Relaxed structures: In0.3125Al0.6875N/In0.3125Al0.4375Ga0.25N on ZnO(0001)

Each layer is strained to the substrate's lattice, and an alloy is one quasirandom cell.

A superlattice of the two layers (Al26Ga6In16N48), relaxed in r2SCAN:
96
Lattice="6.456 0 0 -3.228 5.5911 0 0 0 31.6113" pbc="T T T"
N 1.741 0.951 0.488
N 4.687 0.969 0.507
N 3.231 3.561 0.48
N -0.032 3.717 0.65
Al 3.198 1.849 1.202
In 0.002 1.797 1.32
In 1.646 4.633 1.34
In -1.675 4.652 1.398
N 3.084 1.941 3.173
N 0.125 1.922 3.496
N 1.625 4.497 3.469
N -1.632 4.642 3.548
Al 1.651 0.937 4.002
In 4.776 0.939 4.009
Al 3.211 3.683 4.042
Al 0.012 3.73 4.055
N 1.784 0.862 5.884
N 0.015 3.865 5.937
N 3.233 3.695 5.973
N 4.718 0.851 6.117
Al -1.594 4.664 6.54
Al 3.226 1.849 6.617
In 0.047 1.852 6.593
Al 1.614 4.641 6.606
N 3.209 1.862 8.495
N 1.619 4.649 8.513
N -1.625 4.669 8.462
N 0.001 1.847 8.714
Al 1.64 0.925 9.131
Al 4.803 0.931 9.122
Al -0.012 3.744 9.079
Al 3.232 3.71 9.064
N 3.242 3.588 10.939
N -0.023 3.768 10.905
N 1.751 0.991 10.998
N 4.699 1.011 11.019
In 0.012 1.886 11.743
Al 3.207 1.892 11.689
In 1.629 4.645 11.753
In -1.635 4.66 11.813
N 3.093 1.984 13.634
N 0.13 1.975 13.917
N 1.621 4.528 13.889
N -1.618 4.673 13.97
Al 1.655 0.978 14.418
In 4.79 0.974 14.43
Al 3.214 3.721 14.471
Al 0.018 3.769 14.509
N 1.76 0.88 16.292
N 3.235 3.766 16.399
N 0.023 3.898 16.397
N 4.75 0.872 16.533
In 0.057 1.877 17.039
Al -1.599 4.706 16.96
Al 1.631 4.68 17.047
Ga 3.223 1.878 17.108
N -1.693 4.795 18.853
N 1.706 4.758 18.94
N 0.024 1.748 19.146
N 3.222 1.834 19.091
Al 4.875 0.934 19.636
Ga 3.261 3.78 19.577
Al 1.6 0.914 19.668
In -0.026 3.778 19.678
N 4.949 0.98 21.526
N 3.362 3.808 21.507
N 1.535 0.852 21.575
N -0.096 3.688 21.793
Ga 0.022 1.846 22.311
In 3.226 1.882 22.285
Ga -1.631 4.669 22.38
In 1.661 4.655 22.36
N 0.131 1.93 24.314
N 3.091 1.957 24.417
N -1.637 4.655 24.388
N 1.624 4.506 24.474
Al 1.617 0.929 24.965
In 4.838 0.948 25.009
Al -0.004 3.728 24.984
Al 3.22 3.723 25.05
N 1.695 0.829 26.844
N -0.017 3.851 26.912
N 3.22 3.752 26.963
N 4.732 0.839 27.098
Al -1.632 4.668 27.537
In 0.023 1.844 27.639
Ga 3.189 1.845 27.612
Al 1.604 4.645 27.585
N -1.735 4.76 29.437
N 1.688 4.729 29.484
N 3.192 1.805 29.579
N -0.018 1.691 29.754
Ga 3.214 3.714 30.142
Al 1.611 0.902 30.217
Al 4.799 0.9 30.203
In -0.04 3.749 30.194

A superlattice of the two layers (Al26Ga7In15N48), relaxed in r2SCAN:
96
Lattice="6.456 0 0 -3.228 5.5911 0 0 0 31.6113" pbc="T T T"
N 0.132 1.904 0.677
N -1.639 4.637 0.747
N 3.095 1.937 0.783
N 1.631 4.488 0.83
Al 1.622 0.908 1.337
Al -0.003 3.711 1.327
In 4.84 0.922 1.384
Al 3.223 3.704 1.421
N 1.732 0.83 3.232
N -0.016 3.844 3.239
N 3.224 3.704 3.345
N 4.708 0.836 3.488
Al 3.197 1.831 3.945
Al -1.611 4.646 3.91
In 0.027 1.85 3.971
Al 1.588 4.623 3.954
N 3.186 1.843 5.84
N -1.634 4.649 5.832
N 1.593 4.625 5.87
N -0.017 1.832 6.088
Al 3.213 3.69 6.42
Al 1.625 0.908 6.497
Al 4.78 0.912 6.477
Al -0.028 3.726 6.461
N 3.229 3.572 8.302
N -0.034 3.752 8.29
N 1.737 0.975 8.368
N 4.684 0.993 8.382
In -0.003 1.866 9.118
Al 3.196 1.877 9.057
In 1.621 4.63 9.129
In -1.651 4.646 9.191
N 3.089 1.975 11.005
N 0.126 1.963 11.301
N 1.621 4.521 11.271
N -1.623 4.666 11.355
Al 1.655 0.972 11.807
In 4.782 0.967 11.817
Al 3.211 3.708 11.858
Al 0.016 3.761 11.886
N 1.794 0.901 13.69
N 3.236 3.717 13.795
N 0.023 3.896 13.771
N 4.718 0.889 13.93
Al -1.597 4.707 14.335
In 0.055 1.873 14.413
Al 1.63 4.681 14.422
Al 3.228 1.871 14.472
N -1.692 4.798 16.228
N 1.707 4.761 16.315
N 3.22 1.837 16.403
N 0.024 1.752 16.519
Ga 3.262 3.776 16.941
Al 1.606 0.921 17.031
Al 4.868 0.941 16.999
In -0.025 3.781 17.054
N 1.543 0.861 18.944
N 4.95 0.99 18.894
N 3.367 3.809 18.875
N -0.089 3.695 19.172
Ga 0.026 1.85 19.685
In 3.231 1.889 19.669
In 1.67 4.665 19.734
Ga -1.626 4.676 19.752
N 0.139 1.938 21.695
N 3.104 1.968 21.802
N -1.628 4.666 21.767
N 1.638 4.521 21.853
Al 1.629 0.941 22.348
In 4.847 0.958 22.406
Al 0.009 3.741 22.357
Al 3.231 3.733 22.438
N 1.715 0.845 24.231
N 0 3.871 24.282
N 3.234 3.763 24.361
N 4.747 0.855 24.504
Al -1.607 4.682 24.918
In 0.046 1.874 25.01
Ga 3.201 1.855 25.03
Al 1.612 4.656 24.981
N -1.692 4.768 26.814
N 1.69 4.727 26.885
N 3.208 1.81 27.031
N 0.016 1.726 27.112
Ga 3.25 3.754 27.525
Al 1.596 0.89 27.625
Al 4.86 0.908 27.583
In -0.033 3.754 27.656
N 1.533 0.831 29.539
N 4.941 0.958 29.482
N 3.358 3.784 29.462
N -0.1 3.664 29.772
Ga 0.016 1.818 30.277
In 3.223 1.861 30.255
Ga -1.639 4.649 30.347
In 1.662 4.635 30.326
